Relaxed structures from a DFT study of these cases:
- the reaction Mg* + CO(g) → Mg(CO)* at a top Mg atom (originally bonded to 5 F) on MgF2(110)
- the reaction Mg(CO)* + 2 F* → Mg vacancy + MgF2(CO)(g) at a top Mg atom (originally bonded to 5 F) on MgF2(110)
- the reaction Mg* + 2 F* → Mg vacancy + MgF2(g) at a top Mg atom (originally bonded to 5 F) on MgF2(110)
- the reaction Mg* + 2 F* + CO(g) → Mg vacancy + MgF2(CO)(g) at a top Mg atom (originally bonded to 5 F) on MgF2(110)
- the vacancy left by removing a top Mg atom (originally bonded to 5 F) and 2 F on MgF2(110)
- the etch reaction MgF2(s) + CO(g) → MgF2(CO)(g) of bulk MgF2 (P42/mnm)
- a top Mg atom (originally bonded to 5 F) carrying 1 CO on MgF2(110)

They can include metastable forms and reference structures, such as a clean host or a free molecule. Learned potentials proposed many of the starting structures, and made any amorphous part.

A slab (1 C, 96 F, 48 Mg and 1 O atoms), relaxed in r2SCAN+rVV10 with the first 40 atoms held:
146
Lattice="13.0206 0 0 6.5103 12.1487 0 0 0 30" pbc="T T F"
F 0.002 -0.001 6
F 6.512 -0.001 6
F 6.512 3.036 6
F 13.023 3.036 6
F 6.512 6.074 6
F 13.022 6.073 6
F 6.512 9.111 6
F 13.022 9.111 6
Mg 6.51 1.518 7.135
Mg 13.02 1.518 7.135
Mg 6.51 4.555 7.135
Mg 13.02 4.555 7.135
Mg 6.51 7.592 7.135
Mg 13.02 7.592 7.135
Mg 6.51 10.629 7.135
Mg 13.02 10.629 7.135
F 2.028 1.517 7.167
F 4.482 1.518 7.162
F 8.538 1.517 7.167
F 10.992 1.518 7.162
F 4.481 4.555 7.162
F 8.538 4.554 7.167
F 10.992 4.554 7.162
F 15.048 4.555 7.167
F 4.481 7.592 7.163
F 8.538 7.591 7.167
F 10.992 7.591 7.162
F 15.048 7.592 7.167
F 8.538 10.629 7.167
F 10.992 10.629 7.162
F 15.048 10.629 7.167
F 17.503 10.629 7.162
Mg 3.255 -0.001 7.346
Mg 9.765 -0.001 7.346
Mg 3.255 3.036 7.346
Mg 9.765 3.036 7.346
Mg 3.255 6.074 7.346
Mg 9.765 6.073 7.346
Mg 9.765 9.11 7.346
Mg 16.275 9.111 7.346
F 6.506 0 8.55
F 6.506 6.073 8.55
F 13.017 -0.001 8.55
F 6.506 3.036 8.551
F 13.017 3.037 8.552
F 13.017 6.074 8.55
F 6.505 9.111 8.55
F 13.016 9.111 8.55
F 3.262 0.007 9.258
F 9.772 0 9.259
F 3.263 3.037 9.267
F 9.773 3.036 9.259
F 3.262 6.065 9.258
F 9.772 6.073 9.259
F 9.773 9.106 9.256
F 16.283 9.116 9.256
Mg 0.005 -0.001 10.533
F 1.3 1.519 10.532
F 7.814 1.517 10.522
Mg 9.769 1.518 10.531
F 11.724 1.517 10.54
Mg 6.517 3.037 10.531
Mg 13.025 3.037 10.536
F 7.814 4.556 10.522
Mg 9.769 4.554 10.531
F 11.724 4.556 10.54
F 14.321 4.554 10.533
Mg 6.515 6.075 10.531
Mg 13.026 6.074 10.533
F 5.215 7.593 10.538
F 7.813 7.594 10.524
Mg 9.768 7.589 10.533
F 11.724 7.591 10.541
F 14.32 7.596 10.522
Mg 16.277 7.595 10.52
Mg 6.512 9.111 10.533
Mg 13.023 9.111 10.534
F 7.81 10.626 10.522
Mg 9.767 10.627 10.519
F 11.725 10.629 10.538
F 14.323 10.628 10.523
Mg 16.278 10.632 10.534
F 18.234 10.631 10.541
Mg 13.025 12.147 10.531
Mg 3.258 1.525 10.553
F 5.217 1.519 10.551
Mg 3.258 4.547 10.553
F 5.218 4.554 10.551
F 9.76 0.003 11.812
F 3.246 3.036 11.842
F 9.763 3.036 11.809
F 9.76 6.069 11.811
F 16.263 6.091 11.791
F 9.762 9.109 11.803
F 16.273 9.113 11.804
F 9.752 12.131 11.791
F 6.562 3.036 12.515
F 13.02 3.036 12.52
F 6.549 6.083 12.514
F 13.031 6.078 12.518
F 6.523 9.11 12.519
F 13.035 9.112 12.519
F 6.52 12.144 12.518
F 13.06 12.139 12.514
Mg 9.771 0.004 13.724
Mg 9.781 3.036 13.719
Mg 9.77 6.069 13.724
Mg 16.278 6.085 13.693
Mg 9.772 9.106 13.715
Mg 16.282 9.116 13.715
Mg 9.767 12.137 13.693
F 4.507 1.477 13.815
Mg 3.278 3.037 13.799
F 4.507 4.596 13.814
F 2.037 1.496 13.899
Mg 6.514 1.514 13.912
F 8.545 1.528 13.934
F 11.003 1.519 13.902
Mg 13.038 1.516 13.93
F 8.545 4.545 13.934
Mg 6.514 4.558 13.911
F 11.003 4.554 13.902
Mg 13.037 4.556 13.93
F 15.057 4.577 13.898
F 4.489 7.598 13.889
Mg 6.516 7.591 13.934
F 8.546 7.588 13.919
F 10.999 7.588 13.895
Mg 13.026 7.593 13.934
F 15.054 7.602 13.909
Mg 6.516 10.628 13.934
F 8.543 10.62 13.909
F 10.999 10.623 13.889
Mg 13.027 10.631 13.934
F 15.056 10.633 13.919
F 17.509 10.633 13.896
F 6.502 0.007 15.068
F 6.412 3.036 15.061
F 13.053 3.036 15.071
F 6.503 6.066 15.067
F 13.021 6.074 15.072
F 6.507 9.109 15.072
F 13.017 9.112 15.072
F 6.511 12.147 15.072
C 3.62 3.036 16.165
O 3.856 3.037 17.259

A molecule (1 C, 2 F, 1 Mg and 1 O atoms), relaxed in r2SCAN+rVV10:
5
pbc="F F F"
Mg 0.524 0.472 -0.784
F 0.349 -0.807 -1.976
F 0.96 1.98 0.003
C -0.637 -0.567 0.966
O -1.196 -1.079 1.79
